Relaxed structures from a DFT study of F on O's site in amorphous In-Zn oxide (In:Zn = 5:1)

They can include metastable forms and reference structures, such as a clean host or a free molecule. Learned potentials proposed many of the starting structures, and made any amorphous part.

A periodic cell (FIn60O101Zn12, charge +1), relaxed in r2SCAN:
174
Lattice="13.2563 0 0 0 13.2563 0 0 0 13.2563" pbc="T T T"
In 7.994 5.551 0.043
O 2.365 2.052 0.078
O 3.206 12.42 0.05
O 9.994 1.567 0.196
In 11.88 6.166 0.171
In 1.682 8.295 0.187
In 0.885 3.542 0.683
O 10.744 11.961 0.672
In 11.838 0.663 0.926
In 3.939 5.269 0.945
O 11.375 8.172 0.932
O 3.09 9.772 0.921
O 9.821 6.013 1.012
O 7.225 7.348 0.971
O 0.242 9.818 1.043
In 4.143 1.158 1.126
O 7.738 3.666 1.15
Zn 9.325 8.179 1.203
O 0.632 13.079 1.151
In 1.688 11.318 1.34
O 2.933 7.089 1.458
In 6.315 11.139 1.543
O 12.995 2.276 1.873
O 2.313 4.333 1.936
In 9.242 2.332 2.02
O 4.777 3.228 1.957
O 12.951 5.21 1.972
O 5.265 12.891 2.37
Zn 1.421 6.025 2.643
O 10.54 0.683 2.737
O 7.936 11.742 2.678
F 4.932 6.153 2.791
In 12.357 8.599 2.818
In 3.369 8.885 2.783
O 5.564 9.38 2.769
In 10.061 11.758 2.77
O 2.954 1.224 2.861
In 0.875 0.77 3.046
In 6.56 3.721 2.982
In 6.766 7.315 3.019
O 10.267 3.804 3.141
In 9.65 5.816 3.125
O 8.78 7.85 3.079
O 1.018 7.884 3.057
O 10.691 9.822 3.063
O 7.568 1.895 3.23
In 12.31 3.698 3.333
O 2.512 10.99 3.305
In 3.322 3.364 3.542
O 7.603 5.42 3.554
O 12.796 12.377 3.567
In 6.982 0.008 3.748
O 11.238 7.079 4.067
In 3.789 12.777 4.071
O 2.411 5.301 4.372
O 12.93 1.875 4.467
O 5.086 4.148 4.589
In 11.422 0.376 4.735
In 9.756 8.761 4.69
In 0.834 11.199 4.696
O 3.182 8.353 4.788
In 6.061 9.704 4.814
In 4.078 6.434 4.89
O 5.435 11.646 4.914
O 10.172 12.031 4.854
O 1.872 13.068 4.885
O 5.9 7.619 5.038
Zn 1.262 7.953 5.022
O 13.021 9.334 4.956
O 2.268 2.72 5.249
O 12.576 4.582 5.233
O 8.026 9.852 5.263
O 4.782 0.898 5.464
O 7.792 0.049 5.652
O 8.125 3.644 6.049
In 0.9 1.186 6.122
In 1.316 4.477 6.102
In 11.782 6.447 6.059
O 10.575 1.705 6.228
O 9.6 7.001 6.2
In 6.197 4.458 6.272
O 0.909 6.564 6.407
In 8.928 11.415 6.378
Zn 11.658 3.306 6.537
O 10.29 9.671 6.627
O 12.65 13.008 6.626
In 8.49 1.759 6.746
In 3.688 2.185 6.702
O 1.194 10.721 6.712
In 5.888 12.83 6.727
O 4.37 5.99 6.899
In 12.39 9.742 6.982
In 9.002 5.171 7.2
O 0.078 2.737 7.299
O 7.097 5.909 7.399
O 11.032 4.875 7.494
O 5.138 3.294 7.632
In 5.694 7.419 7.677
O 12.134 7.787 7.675
O 7.265 11.582 7.731
O 2.381 0.91 7.768
O 2.423 3.794 7.816
In 9.133 8.245 7.853
In 2.847 10.309 7.866
O 4.461 11.74 7.885
In 11.227 0.59 8.031
O 6.912 1.024 7.982
O 7.124 8.763 8.209
O 9.938 12.123 8.197
Zn 0.504 12.289 8.172
In 0.761 7.089 8.44
O 4.374 8.937 8.463
O 9.47 1.48 8.723
In 3.889 4.926 8.715
O 12.511 10.814 8.792
In 1.215 2.199 9.032
O 1.596 8.89 9.029
O 7.732 3.687 9.071
O 9.234 6.306 9.102
In 6.095 10.433 9.081
O 12.89 0.628 9.306
In 6.051 2.393 9.328
O 1.939 11.602 9.3
In 8.201 12.961 9.274
O 13.117 5.702 9.618
O 5.418 6.202 9.61
O 9.601 9.117 9.64
In 3.648 12.79 9.621
In 11.109 5.456 9.707
O 2.523 6.325 9.694
In 10.676 10.814 9.817
In 7.408 5.578 10.018
O 5.372 0.577 10.143
In 3.354 8.224 10.22
O 4.648 3.663 10.32
O 10.96 3.472 10.358
O 7.578 11.264 10.403
In 9.061 2.746 10.482
In 0.618 10.268 10.5
O 4.538 10.952 10.502
O 2.496 0.984 10.648
O 1.213 3.324 10.735
O 10.417 12.54 10.979
Zn 12.264 13.126 11.018
O 8.05 0.989 11.09
In 1.157 5.425 11.247
In 9.584 8.004 11.343
O 11.893 9.706 11.264
Zn 12.457 2.933 11.388
Zn 4.68 5.748 11.453
In 3.287 2.764 11.575
O 10.81 6.406 11.581
O 7.697 7.023 11.591
O 7.868 4.131 11.677
O 2.226 9.405 11.656
Zn 6.268 0.296 11.833
O 0.33 11.902 11.793
O 4.484 7.713 11.884
Zn 7.681 10.57 12.164
O 12.746 1.275 12.319
O 2.99 4.85 12.297
In 1.494 0.284 12.414
In 3.986 10.536 12.419
O 12.881 4.411 12.577
O 0.49 6.934 12.567
In 9.215 13.101 12.601
O 5.236 1.786 12.71
Zn 6.187 7.968 12.732
Zn 6.442 3.267 12.929
O 9.212 9.465 12.856
O 5.685 5.145 13.053
O 5.978 9.986 13.077
O 7.288 12.391 13.105
In 11.616 10.113 13.251

A periodic cell (FIn60O101Zn12, charge +1), relaxed in HSE06:
174
Lattice="13.2563 0 0 0 13.2563 0 0 0 13.2563" pbc="T T T"
O 2.357 2.067 0.071
In 7.99 5.531 0.062
O 3.188 12.426 0.066
O 9.993 1.531 0.224
In 11.889 6.176 0.16
In 1.652 8.319 0.211
In 0.889 3.558 0.709
O 10.75 11.937 0.69
In 11.844 0.654 0.939
In 3.911 5.334 0.912
O 11.38 8.18 0.94
O 3.068 9.79 0.915
O 9.825 6.019 0.999
O 7.194 7.307 0.979
O 0.243 9.836 1.036
In 4.142 1.183 1.139
O 7.745 3.658 1.161
Zn 9.327 8.172 1.2
O 0.621 13.078 1.161
In 1.68 11.33 1.353
O 2.929 7.136 1.466
In 6.313 11.179 1.518
O 13.013 2.27 1.879
O 2.351 4.351 1.921
In 9.256 2.319 2.026
O 4.799 3.167 1.989
O 12.965 5.174 1.972
O 5.28 12.915 2.377
O 10.56 0.665 2.74
Zn 1.424 6.024 2.651
O 5.547 9.482 2.717
O 7.933 11.747 2.672
F 4.93 6.101 2.763
In 12.321 8.599 2.841
In 3.421 8.932 2.765
In 10.051 11.751 2.778
O 2.945 1.219 2.858
In 6.57 3.689 2.987
In 6.785 7.239 3.011
In 0.881 0.767 3.053
O 10.286 3.8 3.109
In 9.666 5.802 3.103
O 8.778 7.83 3.074
O 0.943 7.852 3.051
O 10.673 9.818 3.102
O 7.599 1.883 3.232
In 12.315 3.682 3.336
O 2.515 11.014 3.3
In 3.346 3.384 3.536
O 7.639 5.375 3.542
O 12.827 12.382 3.598
In 6.995 0.007 3.745
O 11.211 7.063 4.084
In 3.8 12.795 4.073
O 2.447 5.308 4.371
O 12.929 1.869 4.463
O 5.115 4.126 4.591
In 11.435 0.365 4.735
O 3.16 8.358 4.732
In 9.732 8.738 4.702
In 6.097 9.73 4.731
In 0.868 11.21 4.716
In 4.079 6.474 4.899
O 5.877 7.653 4.889
O 5.431 11.649 4.92
O 10.149 12.057 4.852
O 1.891 13.08 4.897
Zn 1.249 7.959 5
O 13.031 9.367 4.961
O 2.271 2.734 5.224
O 12.58 4.583 5.228
O 8.027 9.845 5.274
O 4.765 0.886 5.496
O 7.778 0.055 5.65
In 0.897 1.196 6.111
O 8.133 3.637 6.106
In 1.323 4.487 6.072
In 11.778 6.438 6.064
O 10.579 1.689 6.231
O 9.61 7.027 6.235
In 6.208 4.456 6.263
O 0.924 6.559 6.404
In 8.93 11.414 6.375
Zn 11.658 3.307 6.543
O 10.283 9.677 6.628
O 12.66 13.012 6.623
In 8.495 1.744 6.748
In 3.67 2.195 6.686
O 1.226 10.71 6.719
In 5.888 12.824 6.728
O 4.371 6.053 6.908
In 12.385 9.745 6.968
In 8.994 5.198 7.204
O 0.078 2.732 7.29
O 7.099 5.96 7.283
O 11.018 4.883 7.489
O 5.121 3.308 7.607
O 12.165 7.793 7.634
O 7.268 11.582 7.719
O 2.365 0.939 7.758
O 2.415 3.81 7.776
In 5.699 7.396 7.802
In 9.111 8.268 7.859
In 2.857 10.309 7.898
O 4.474 11.736 7.914
In 11.223 0.57 8.018
O 6.915 1.02 7.982
O 9.937 12.115 8.204
Zn 0.51 12.281 8.168
O 7.116 8.769 8.252
In 0.763 7.094 8.425
O 4.374 8.943 8.533
O 9.474 1.468 8.715
In 3.87 4.924 8.683
O 12.515 10.801 8.779
In 1.195 2.195 9.015
O 1.595 8.882 9.047
O 7.693 3.676 9.101
O 9.211 6.276 9.113
In 6.08 10.459 9.083
O 12.873 0.627 9.292
In 6.016 2.399 9.297
O 1.952 11.606 9.302
In 8.201 12.955 9.261
O 13.097 5.758 9.635
O 5.461 6.13 9.595
O 9.655 9.085 9.641
In 3.654 12.795 9.65
In 11.101 5.454 9.716
O 2.525 6.315 9.686
In 10.695 10.8 9.816
O 5.363 0.61 10.138
In 7.433 5.54 10.082
O 4.591 3.653 10.293
In 3.32 8.207 10.25
O 10.93 3.487 10.386
O 7.577 11.261 10.381
In 9.045 2.731 10.464
In 0.632 10.282 10.503
O 4.557 11.012 10.542
O 2.487 0.982 10.657
O 1.187 3.328 10.697
O 10.437 12.499 10.998
Zn 12.278 13.123 11.017
O 8.084 0.966 11.084
In 1.14 5.426 11.241
In 9.563 7.988 11.346
O 11.928 9.74 11.274
Zn 12.441 2.937 11.409
Zn 4.665 5.699 11.427
In 3.243 2.771 11.559
O 10.822 6.426 11.577
O 7.703 6.999 11.615
O 7.879 4.115 11.702
O 2.231 9.404 11.666
Zn 6.285 0.318 11.823
O 0.368 11.921 11.774
O 4.493 7.655 11.854
Zn 7.661 10.568 12.147
O 12.731 1.268 12.329
O 2.958 4.846 12.288
In 1.492 0.296 12.432
In 3.964 10.568 12.428
O 12.9 4.414 12.584
O 0.507 6.926 12.591
In 9.236 13.087 12.596
O 5.239 1.767 12.726
Zn 6.165 7.966 12.743
O 9.193 9.438 12.843
Zn 6.424 3.259 12.967
O 5.653 5.12 13.054
O 5.956 9.997 13.069
O 7.315 12.381 13.091
In 11.626 10.109 13.253

A periodic cell (FIn60O101Zn12, charge -1), relaxed in r2SCAN:
174
Lattice="13.2563 0 0 0 13.2563 0 0 0 13.2563" pbc="T T T"
In 11.776 10.151 0.014
O 2.381 2.013 0.061
In 7.974 5.561 0.111
In 1.799 8.287 0.123
O 3.202 12.438 0.079
O 9.973 1.533 0.173
In 11.931 6.174 0.197
In 0.99 3.559 0.662
O 10.794 11.948 0.665
In 11.846 0.66 0.904
In 3.979 5.241 0.943
O 11.504 8.173 0.935
O 3.166 9.774 0.907
O 6.93 7.152 1.039
In 4.164 1.144 1.117
O 9.8 6.095 1.061
O 0.346 9.785 1.093
O 0.635 13.047 1.143
O 7.747 3.656 1.179
Zn 9.515 8.338 1.401
In 1.761 11.312 1.393
O 2.923 7.048 1.451
In 6.345 11.143 1.462
O 13.019 2.307 1.821
O 4.782 3.165 1.883
In 9.26 2.303 2.012
O 2.326 4.351 2.004
O 12.996 5.297 1.999
O 5.275 12.887 2.326
O 7.992 11.765 2.584
O 10.569 0.681 2.718
Zn 1.494 6.068 2.729
O 5.647 9.46 2.675
F 4.944 5.81 2.831
In 3.454 8.841 2.774
In 10.104 11.729 2.754
O 2.961 1.22 2.856
In 12.414 8.558 2.866
O 10.595 9.71 2.935
In 0.883 0.79 3.019
In 6.539 3.618 2.981
O 10.276 3.808 3.096
In 6.636 7.202 3.06
O 8.671 7.785 3.116
O 7.608 1.825 3.208
In 9.57 5.787 3.161
In 12.33 3.727 3.289
O 1.119 7.914 3.304
O 2.538 10.968 3.357
In 3.374 3.408 3.547
O 12.789 12.379 3.528
O 7.519 5.335 3.722
In 6.994 13.203 3.726
O 11.202 7.077 4.07
In 3.79 12.785 4.058
O 12.943 1.889 4.432
O 2.516 5.395 4.47
In 11.439 0.386 4.72
O 5.162 3.603 4.651
In 9.733 8.711 4.702
In 6.128 9.775 4.701
In 0.801 11.224 4.707
O 5.524 11.714 4.836
O 10.235 11.987 4.836
O 12.856 9.413 4.942
O 1.859 13.072 4.869
O 5.739 7.741 4.958
In 3.722 7.009 5.118
O 2.254 2.747 5.214
O 12.538 4.572 5.213
O 8.064 9.899 5.205
Zn 1.125 8.161 5.257
O 4.732 0.827 5.511
O 7.827 0.028 5.632
In 6.185 4.67 6.038
O 2.835 8.742 6.001
In 0.941 1.212 6.106
O 8.099 3.671 6.065
In 1.305 4.491 6.07
In 11.743 6.427 6.087
O 10.561 1.718 6.192
O 9.612 6.982 6.234
O 0.785 6.526 6.43
In 8.942 11.433 6.365
Zn 11.649 3.311 6.524
In 3.777 2.299 6.61
O 12.639 13.079 6.595
In 8.476 1.776 6.677
O 10.228 9.667 6.657
O 1.004 10.805 6.746
In 5.886 12.818 6.726
O 4.394 6.09 6.864
In 12.3 9.797 7.021
O 7.118 6.056 7.194
O 0.079 2.742 7.287
In 8.948 5.125 7.286
O 11.005 4.854 7.528
O 5.2 3.459 7.553
O 2.476 0.971 7.742
O 12.091 7.823 7.691
In 2.823 10.118 7.671
O 7.278 11.616 7.742
O 2.437 3.817 7.767
In 5.715 7.452 7.811
O 4.465 11.635 7.816
O 6.927 1.058 7.939
In 9.139 8.216 7.899
In 11.239 0.616 8.012
Zn 0.506 12.262 8.145
O 7.157 8.822 8.227
O 9.959 12.139 8.183
In 0.705 7.08 8.447
In 3.913 4.956 8.634
O 9.482 1.511 8.7
O 4.443 8.973 8.701
O 12.456 10.851 8.849
In 1.247 2.201 8.999
O 7.774 3.761 9.086
O 9.204 6.285 9.141
O 1.568 8.841 9.054
In 6.093 10.481 9.109
In 6.059 2.494 9.217
O 1.988 11.511 9.205
In 8.229 12.989 9.233
O 12.921 0.612 9.274
In 3.611 12.82 9.454
O 13.095 5.687 9.636
O 5.488 6.178 9.6
In 11.089 5.441 9.74
O 2.527 6.271 9.684
O 9.657 9.038 9.703
In 10.612 10.808 9.864
O 5.265 0.746 10.016
In 7.439 5.583 10.162
O 4.609 3.715 10.289
In 3.306 8.159 10.263
O 10.965 3.458 10.397
O 7.73 11.225 10.367
In 9.065 2.726 10.487
In 0.627 10.27 10.45
O 2.461 0.936 10.629
O 4.757 11.329 10.62
O 1.195 3.297 10.712
O 10.42 12.563 10.981
Zn 12.277 13.117 10.98
O 8.014 0.972 11.05
In 1.169 5.392 11.239
O 11.894 9.689 11.29
Zn 12.49 2.931 11.398
Zn 4.629 5.606 11.41
In 3.331 2.679 11.543
In 9.627 8.014 11.473
O 10.821 6.381 11.626
O 2.299 9.487 11.627
Zn 6.168 0.223 11.666
O 7.929 4.111 11.728
O 7.708 7.045 11.688
O 0.318 11.869 11.783
O 4.368 7.528 11.935
Zn 7.685 10.514 12.131
O 12.745 1.249 12.299
In 1.488 0.255 12.414
O 2.915 4.724 12.365
In 4.008 10.641 12.389
O 0.543 6.968 12.505
O 12.911 4.41 12.605
In 9.17 13.079 12.58
O 5.239 1.732 12.653
Zn 6.069 7.918 12.778
Zn 6.463 3.201 12.938
O 5.665 5.022 12.972
O 9.197 9.448 12.965
O 5.976 9.925 12.987
O 7.234 12.363 13.019

A periodic cell (FIn60O101Zn12, charge -1), relaxed in HSE06:
174
Lattice="13.2563 0 0 0 13.2563 0 0 0 13.2563" pbc="T T T"
In 11.763 10.128 0.024
O 2.378 2.027 0.065
In 7.979 5.541 0.088
O 3.196 12.4 0.09
O 9.997 1.508 0.201
In 11.932 6.182 0.176
In 1.738 8.293 0.156
In 0.961 3.564 0.692
O 10.811 11.925 0.689
In 11.867 0.639 0.93
In 3.952 5.218 0.926
O 3.156 9.738 0.946
O 9.816 6.079 1.021
O 7.04 7.189 1.014
O 11.477 8.18 0.957
In 4.171 1.175 1.138
O 0.344 9.798 1.074
O 7.76 3.654 1.163
O 0.649 13.036 1.166
Zn 9.447 8.259 1.313
O 2.882 7.007 1.39
In 1.776 11.298 1.414
In 6.383 11.175 1.466
O 13.031 2.287 1.838
O 4.796 3.176 1.899
In 9.271 2.301 2.009
O 2.335 4.325 2.009
O 12.998 5.241 1.972
O 5.301 12.911 2.327
O 5.755 9.482 2.637
O 8.011 11.808 2.595
O 10.579 0.682 2.722
F 5.009 5.844 2.732
Zn 1.499 6.053 2.724
In 3.551 8.734 2.744
In 10.113 11.741 2.779
O 2.972 1.225 2.86
In 12.371 8.561 2.894
In 0.896 0.789 3.035
In 6.569 3.646 2.97
In 6.694 7.21 3.043
O 10.633 9.752 3.012
O 10.292 3.813 3.064
In 9.608 5.795 3.119
O 8.716 7.8 3.095
O 7.616 1.842 3.187
In 12.33 3.715 3.292
O 1.007 7.848 3.292
O 2.521 11.072 3.368
In 3.404 3.436 3.567
O 7.591 5.35 3.636
O 12.79 12.412 3.561
In 7.005 13.23 3.727
O 11.183 7.065 4.092
In 3.783 12.8 4.062
O 12.93 1.903 4.429
O 2.56 5.418 4.469
O 5.209 3.654 4.619
In 11.431 0.409 4.727
In 9.723 8.726 4.701
In 6.153 9.793 4.659
In 0.815 11.267 4.72
O 5.516 11.718 4.833
O 10.199 12.048 4.849
O 5.817 7.762 4.939
O 1.852 13.131 4.887
O 12.895 9.45 4.951
In 3.771 7.072 5.097
O 2.255 2.771 5.206
O 12.556 4.58 5.2
Zn 1.15 8.164 5.222
O 8.073 9.916 5.208
O 4.696 0.819 5.548
O 7.797 0.061 5.638
In 1.331 4.527 6.037
In 0.895 1.243 6.103
O 8.08 3.675 6.108
In 6.14 4.614 6.124
In 11.761 6.44 6.085
O 2.806 8.697 6.09
O 10.545 1.731 6.204
O 9.611 7.029 6.253
O 0.771 6.52 6.435
In 8.939 11.445 6.367
Zn 11.65 3.327 6.515
In 3.701 2.254 6.642
O 12.617 13.096 6.598
In 8.463 1.782 6.709
O 10.238 9.689 6.651
O 1.021 10.84 6.747
In 5.876 12.808 6.723
O 4.409 6.083 6.848
In 12.316 9.816 7
In 8.957 5.185 7.223
O 7.098 6.022 7.217
O 0.054 2.745 7.297
O 10.995 4.883 7.499
O 5.138 3.397 7.564
O 2.393 0.976 7.747
O 12.118 7.849 7.657
In 2.814 10.113 7.684
O 7.269 11.599 7.717
O 2.408 3.835 7.751
In 5.711 7.427 7.834
O 4.465 11.637 7.844
In 9.13 8.259 7.893
In 11.219 0.602 8.006
O 6.912 1.035 7.954
Zn 0.518 12.279 8.147
O 7.148 8.799 8.245
O 9.943 12.131 8.204
In 0.706 7.097 8.436
In 3.882 4.948 8.63
O 9.468 1.492 8.697
O 4.44 8.946 8.691
O 12.473 10.846 8.835
In 1.2 2.2 8.995
O 7.7 3.697 9.115
O 9.197 6.258 9.13
O 1.566 8.84 9.077
In 6.065 10.471 9.087
In 6.003 2.443 9.23
O 1.992 11.504 9.207
In 8.204 12.968 9.229
O 12.886 0.62 9.272
In 3.624 12.762 9.538
O 13.08 5.731 9.639
O 5.481 6.12 9.586
In 11.084 5.433 9.732
O 2.526 6.279 9.694
O 9.681 9.048 9.692
In 10.661 10.799 9.863
O 5.297 0.671 10.05
In 7.433 5.54 10.134
O 4.558 3.669 10.268
In 3.3 8.173 10.267
O 7.65 11.238 10.349
O 10.935 3.465 10.405
In 9.042 2.719 10.463
In 0.648 10.282 10.461
O 2.471 0.923 10.649
O 4.682 11.201 10.615
O 1.174 3.298 10.691
O 10.445 12.516 11.008
Zn 12.296 13.115 10.992
O 8.062 0.951 11.058
In 1.149 5.398 11.232
O 11.938 9.727 11.301
Zn 12.459 2.923 11.422
Zn 4.618 5.625 11.404
In 9.585 7.981 11.422
In 3.267 2.697 11.534
O 10.83 6.401 11.603
O 7.705 7.005 11.647
Zn 6.228 0.264 11.717
O 7.928 4.108 11.721
O 2.281 9.451 11.659
O 0.367 11.896 11.757
O 4.428 7.561 11.887
Zn 7.666 10.522 12.11
O 12.745 1.242 12.323
O 2.907 4.737 12.335
In 1.504 0.251 12.445
In 3.994 10.594 12.426
O 0.521 6.956 12.517
O 12.92 4.406 12.6
In 9.216 13.075 12.585
O 5.249 1.728 12.683
Zn 6.104 7.927 12.774
O 9.179 9.414 12.905
Zn 6.446 3.219 12.951
O 5.648 5.04 12.974
O 5.974 9.953 13.011
O 7.298 12.356 13.03
